Relaxed structures: P212121 Ag2SiO3(010) on Fm-3m Na2S(110)

2 cells of Ag2SiO3(010) on 3 of Na2S(110), with [100] along [1-10]; the film is strained by +0.6% and −2.4% in the plane and +1.1% along its normal. The learned potential PET-MAD placed the film on the substrate, for up to three pairs of terminations. DFT then relaxed up to 6 Å on each side of the interface, with the rest of the substrate held and the rest of the film rigid, and the same atoms of each slab alone.

The interface (56 Ag, 48 Na, 84 O, 24 S and 28 Si atoms), relaxed in r2SCAN+rVV10:
240
Lattice="4.5791 0 0 0 19.4276 0 0 0 57.6" pbc="T T F"
Na 0.003 1.747 7.156
S 2.294 3.237 7.184
Na 0.004 4.723 7.162
Na 0.003 8.223 7.156
S 2.294 9.713 7.184
Na 0.004 11.199 7.162
Na 0.003 14.699 7.156
S 2.294 16.189 7.184
Na 0.004 17.675 7.162
S 0 0.001 9.337
S 0 6.477 9.337
S 0 12.953 9.337
Na 2.29 1.627 9.417
Na 2.289 4.849 9.414
Na 2.29 8.103 9.417
Na 2.289 11.325 9.414
Na 2.29 14.579 9.417
Na 2.289 17.801 9.414
Na 0 1.619 11.685
S 2.29 3.238 11.685
Na 0 4.857 11.685
Na 0 8.095 11.685
S 2.29 9.714 11.685
Na 0 11.333 11.685
Na 0 14.571 11.685
S 2.29 16.19 11.685
Na 0 17.809 11.685
S 0 0 13.975
Na 2.29 1.619 13.975
Na 2.29 4.857 13.975
S 0 6.476 13.975
Na 2.29 8.095 13.975
Na 2.29 11.333 13.975
S 0 12.952 13.975
Na 2.29 14.571 13.975
Na 2.29 17.809 13.975
Na 0 1.619 16.264
S 2.29 3.238 16.264
Na 0 4.857 16.264
Na 0 8.095 16.264
S 2.29 9.714 16.264
Na 0 11.333 16.264
Na 0 14.571 16.264
S 2.29 16.19 16.264
Na 0 17.809 16.264
S 0 0 18.554
Na 2.29 1.619 18.554
Na 2.29 4.857 18.554
S 0 6.476 18.554
Na 2.29 8.095 18.554
Na 2.29 11.333 18.554
S 0 12.952 18.554
Na 2.29 14.571 18.554
Na 2.29 17.809 18.554
Na 0.049 4.73 20.598
S 2.117 9.627 20.692
Na 4.441 11.211 20.785
Na 0.133 14.451 20.838
Na 0.022 1.653 20.941
S 2.325 3.309 20.873
Na 4.38 8.131 20.892
S 2.375 16.04 20.897
Na 0.057 17.563 21.314
Na 2.538 13.691 22.625
S 0.292 12.482 23.093
Na 2.611 4.898 23.216
Na 1.311 9.659 23.272
Na 2.388 16.677 23.651
S 3.619 7.83 23.777
Ag 0.247 15.048 24.197
S 0.065 17.884 24.251
O 2.701 14.402 24.719
O 3.233 3.669 24.839
Ag 0.614 6.633 24.993
Na 2.925 11.94 25.023
Na 3.141 1.385 25.343
Ag 3.062 8.045 26.142
Si 2.573 4.158 26.19
O 1.928 5.648 26.284
Si 2.296 14.395 26.266
Ag 3.395 17.629 26.279
O 1.274 13.089 26.428
O 1.426 3.026 26.573
O 1.712 15.812 26.678
O 3.944 11.35 27.15
O 3.539 13.962 27.279
O 3.697 4.153 27.422
O 4.032 1.552 27.483
Si 0.078 12.776 27.5
Ag 0.667 9.712 27.578
Ag 0.739 19.292 27.648
Si 0.232 2.962 27.689
Ag 0.446 6.304 27.904
O 2.251 8.378 28.142
Ag 0.364 16.093 28.216
O 2.358 18.062 28.186
O 0.667 12.82 29
Ag 2.59 1.517 29.245
O 0.849 3.213 29.155
Ag 2.571 11.327 29.153
Ag 2.216 4.817 29.563
O 3.583 6.557 29.628
Si 2.874 8.011 29.593
Ag 2.113 14.374 29.616
Si 2.872 17.687 29.652
O 3.491 16.193 29.778
O 3.995 9.156 29.994
O 4.004 18.82 30.026
O 1.693 8.057 30.741
O 1.695 17.767 30.794
O 1.323 0.941 31.09
O 1.323 10.655 31.09
Ag 4.488 2.604 31.225
Si 0.589 9.213 31.171
Ag 4.488 12.318 31.225
Si 0.589 18.927 31.171
Ag 0.256 5.885 31.488
Ag 0.256 15.599 31.488
O 3.032 4.087 31.709
O 3.032 13.8 31.709
O 4.541 8.943 32.622
O 4.541 18.657 32.622
Ag 2.749 1.031 32.841
Ag 2.749 10.745 32.841
Ag 3.089 7.453 33.105
Ag 3.089 17.167 33.105
Si 2.41 4.355 33.162
O 1.671 5.794 33.246
Si 2.41 14.069 33.162
O 1.671 15.508 33.246
O 1.278 3.212 33.536
O 1.278 12.926 33.536
O 3.567 4.294 34.339
O 3.567 14.007 34.339
O 3.967 1.71 34.629
O 3.967 11.424 34.629
Si 0.122 3.151 34.712
Si 0.122 12.865 34.712
Ag 0.801 0.049 34.764
Ag 0.801 9.762 34.764
Ag 0.46 6.476 35.032
Ag 0.46 16.19 35.032
O 2.254 8.277 35.245
O 2.254 17.991 35.245
O 0.75 3.418 36.164
O 0.75 13.132 36.164
Ag 2.54 1.618 36.377
Ag 2.54 11.332 36.377
Ag 2.204 4.907 36.642
Ag 2.204 14.621 36.642
Si 2.88 8.01 36.698
Si 2.88 17.724 36.698
O 3.618 6.57 36.782
O 3.618 16.284 36.782
O 4.014 9.152 37.068
O 4.014 18.866 37.068
O 1.725 8.073 37.875
O 1.725 17.787 37.875
O 1.323 0.941 38.165
Si 0.589 9.213 38.247
O 1.323 10.655 38.165
Si 0.589 18.927 38.247
Ag 4.488 2.604 38.301
Ag 4.488 12.318 38.301
Ag 0.256 5.885 38.564
Ag 0.256 15.599 38.564
O 3.032 4.087 38.785
O 3.032 13.8 38.785
O 4.541 8.943 39.698
O 4.541 18.657 39.698
Ag 2.749 1.031 39.916
Ag 2.749 10.745 39.916
Si 2.41 4.355 40.238
Ag 3.089 7.453 40.181
Si 2.41 14.069 40.238
Ag 3.089 17.167 40.181
O 1.671 5.794 40.321
O 1.671 15.508 40.321
O 1.278 3.212 40.612
O 1.278 12.926 40.612
O 3.567 4.294 41.414
O 3.567 14.007 41.414
O 3.967 1.71 41.704
O 3.967 11.424 41.704
Ag 0.801 0.049 41.839
Si 0.122 3.151 41.788
Ag 0.801 9.762 41.839
Si 0.122 12.865 41.788
Ag 0.46 6.476 42.108
Ag 0.46 16.19 42.108
O 2.254 8.277 42.321
O 2.254 17.991 42.321
O 0.75 3.418 43.24
O 0.75 13.132 43.24
Ag 2.54 1.618 43.452
Ag 2.54 11.332 43.452
Ag 2.204 4.907 43.717
Ag 2.204 14.621 43.717
Si 2.88 8.01 43.773
Si 2.88 17.724 43.773
O 3.618 6.57 43.858
O 3.618 16.284 43.858
O 4.014 9.152 44.144
O 4.014 18.866 44.144
O 1.723 8.109 44.935
O 1.723 17.823 44.935
O 1.242 0.997 45.231
O 1.242 10.71 45.231
Si 0.582 9.229 45.315
Si 0.582 18.943 45.315
Ag 4.487 2.835 45.356
Ag 4.487 12.549 45.356
Ag 0.237 5.894 45.745
Ag 0.237 15.607 45.745
O 2.943 4.22 45.979
O 2.943 13.934 45.979
Ag 2.701 1.294 46.803
O 4.539 8.886 46.758
Ag 2.701 11.008 46.803
O 4.539 18.6 46.758
Ag 3.024 7.527 47.289
Ag 3.024 17.24 47.289
Si 2.31 4.509 47.444
Si 2.31 14.223 47.444
O 1.644 5.98 47.524
O 1.644 15.694 47.524
O 1.108 3.388 47.682
O 1.108 13.102 47.682
Ag 0.994 0.022 48.549
Ag 0.994 9.736 48.549
O 3.901 1.628 48.555
O 3.406 4.267 48.639
O 3.901 11.342 48.555
O 3.406 13.981 48.639
Si 4.562 3.132 48.871
Si 4.562 12.846 48.871
Ag 2.316 1.958 50.038
Ag 2.316 11.672 50.038
O 0.567 3.052 50.351
O 0.567 12.766 50.351

The strained slab of P212121 Ag2SiO3(010) alone (56 Ag, 84 O and 28 Si atoms), relaxed in r2SCAN+rVV10:
168
Lattice="4.5791 0 0 0 19.4276 0 0 0 40.32" pbc="T T F"
O 2.804 4.44 7.303
O 2.804 14.154 7.303
Ag 4.548 5.564 7.602
Ag 4.548 15.278 7.603
Si 2.224 4.386 8.786
Si 2.225 14.1 8.786
O 1.063 3.253 9.013
O 1.063 12.967 9.013
O 1.583 5.89 9.102
Ag 3.234 7.529 9.084
O 1.583 15.604 9.102
Ag 3.234 17.243 9.085
O 3.346 4.115 9.976
O 3.347 13.829 9.976
O 3.874 1.521 10.109
O 3.874 11.235 10.108
Si 4.545 2.991 10.2
Si 4.545 12.705 10.2
Ag 0.64 9.659 10.354
Ag 0.639 19.373 10.354
Ag 0.355 6.238 10.824
Ag 0.355 15.952 10.824
O 2.184 8.333 10.882
O 2.184 18.047 10.883
O 0.605 3.259 11.666
O 0.606 12.972 11.666
Ag 2.456 1.602 11.876
Ag 2.457 11.315 11.876
Ag 2.124 4.673 12.279
Si 2.804 7.984 12.325
Ag 2.124 14.387 12.279
Si 2.804 17.698 12.325
O 3.472 6.504 12.396
O 3.471 16.218 12.396
O 3.94 9.11 12.701
O 3.94 18.824 12.701
O 1.642 8.048 13.487
O 1.642 17.762 13.487
O 1.265 0.94 13.772
O 1.265 10.654 13.772
Ag 4.43 2.603 13.907
Si 0.531 9.212 13.854
Ag 4.43 12.317 13.907
Si 0.531 18.926 13.854
Ag 0.198 5.884 14.171
Ag 0.198 15.598 14.171
O 2.975 4.086 14.392
O 2.975 13.8 14.392
O 4.483 8.942 15.305
O 4.483 18.656 15.305
Ag 2.691 1.03 15.523
Ag 2.691 10.744 15.523
Si 2.353 4.354 15.845
Ag 3.031 7.452 15.788
Si 2.353 14.068 15.845
Ag 3.031 17.166 15.788
O 1.613 5.793 15.928
O 1.613 15.507 15.928
O 1.22 3.211 16.218
O 1.22 12.925 16.218
O 3.51 4.293 17.021
O 3.51 14.007 17.021
O 3.909 1.709 17.311
O 3.909 11.423 17.311
Ag 0.744 0.048 17.446
Si 0.064 3.151 17.395
Ag 0.744 9.761 17.446
Si 0.064 12.864 17.395
Ag 0.402 6.475 17.715
Ag 0.402 16.189 17.715
O 2.196 8.276 17.927
O 2.196 17.99 17.927
O 0.692 3.417 18.847
O 0.692 13.131 18.847
Ag 2.482 1.617 19.059
Ag 2.482 11.331 19.059
Ag 2.146 4.906 19.324
Ag 2.146 14.62 19.324
Si 2.822 8.009 19.38
Si 2.822 17.723 19.38
O 3.56 6.569 19.465
O 3.56 16.283 19.465
O 3.956 9.151 19.751
O 3.956 18.865 19.751
O 1.668 8.073 20.557
O 1.668 17.786 20.557
O 1.265 0.94 20.848
O 1.265 10.654 20.848
Si 0.531 9.212 20.929
Si 0.531 18.926 20.929
Ag 4.43 2.603 20.983
Ag 4.43 12.317 20.983
Ag 0.198 5.884 21.247
Ag 0.198 15.598 21.247
O 2.975 4.086 21.467
O 2.975 13.8 21.467
O 4.483 8.942 22.38
O 4.483 18.656 22.38
Ag 2.691 1.03 22.599
Ag 2.691 10.744 22.599
Si 2.353 4.354 22.921
Ag 3.031 7.452 22.863
Si 2.353 14.068 22.921
Ag 3.031 17.166 22.863
O 1.613 5.793 23.003
O 1.613 15.507 23.003
O 1.22 3.211 23.294
O 1.22 12.925 23.294
O 3.51 4.293 24.097
O 3.51 14.007 24.097
O 3.909 1.709 24.387
O 3.909 11.423 24.387
Ag 0.744 0.048 24.522
Si 0.064 3.151 24.47
Ag 0.744 9.761 24.522
Si 0.064 12.864 24.47
Ag 0.402 6.475 24.79
Ag 0.402 16.189 24.79
O 2.196 8.276 25.003
O 2.196 17.99 25.003
O 0.692 3.417 25.923
O 0.692 13.131 25.923
Ag 2.482 1.617 26.135
Ag 2.482 11.331 26.135
Ag 2.146 4.906 26.4
Ag 2.146 14.62 26.4
O 3.56 6.569 26.54
Si 2.822 8.009 26.456
O 3.56 16.283 26.54
Si 2.822 17.723 26.456
O 3.956 9.151 26.826
O 3.956 18.865 26.826
O 1.665 8.108 27.617
O 1.665 17.822 27.617
O 1.184 0.996 27.913
O 1.184 10.71 27.913
Ag 4.429 2.834 28.038
Si 0.524 9.228 27.998
Ag 4.429 12.548 28.038
Si 0.524 18.942 27.998
Ag 0.18 5.893 28.427
Ag 0.18 15.607 28.427
O 2.885 4.219 28.661
O 2.885 13.933 28.661
O 4.481 8.886 29.44
O 4.481 18.599 29.44
Ag 2.644 1.294 29.485
Ag 2.644 11.007 29.485
Ag 2.966 7.526 29.971
Ag 2.966 17.239 29.971
Si 2.252 4.508 30.127
Si 2.252 14.222 30.127
O 1.586 5.979 30.206
O 1.586 15.693 30.206
O 1.05 3.387 30.364
O 1.05 13.101 30.364
Ag 0.936 0.021 31.231
O 3.844 1.627 31.237
Ag 0.936 9.735 31.231
O 3.844 11.341 31.237
O 3.349 4.266 31.321
O 3.349 13.98 31.321
Si 4.504 3.131 31.553
Si 4.504 12.845 31.553
Ag 2.258 1.957 32.72
Ag 2.258 11.671 32.72
O 0.509 3.051 33.034
O 0.509 12.765 33.034
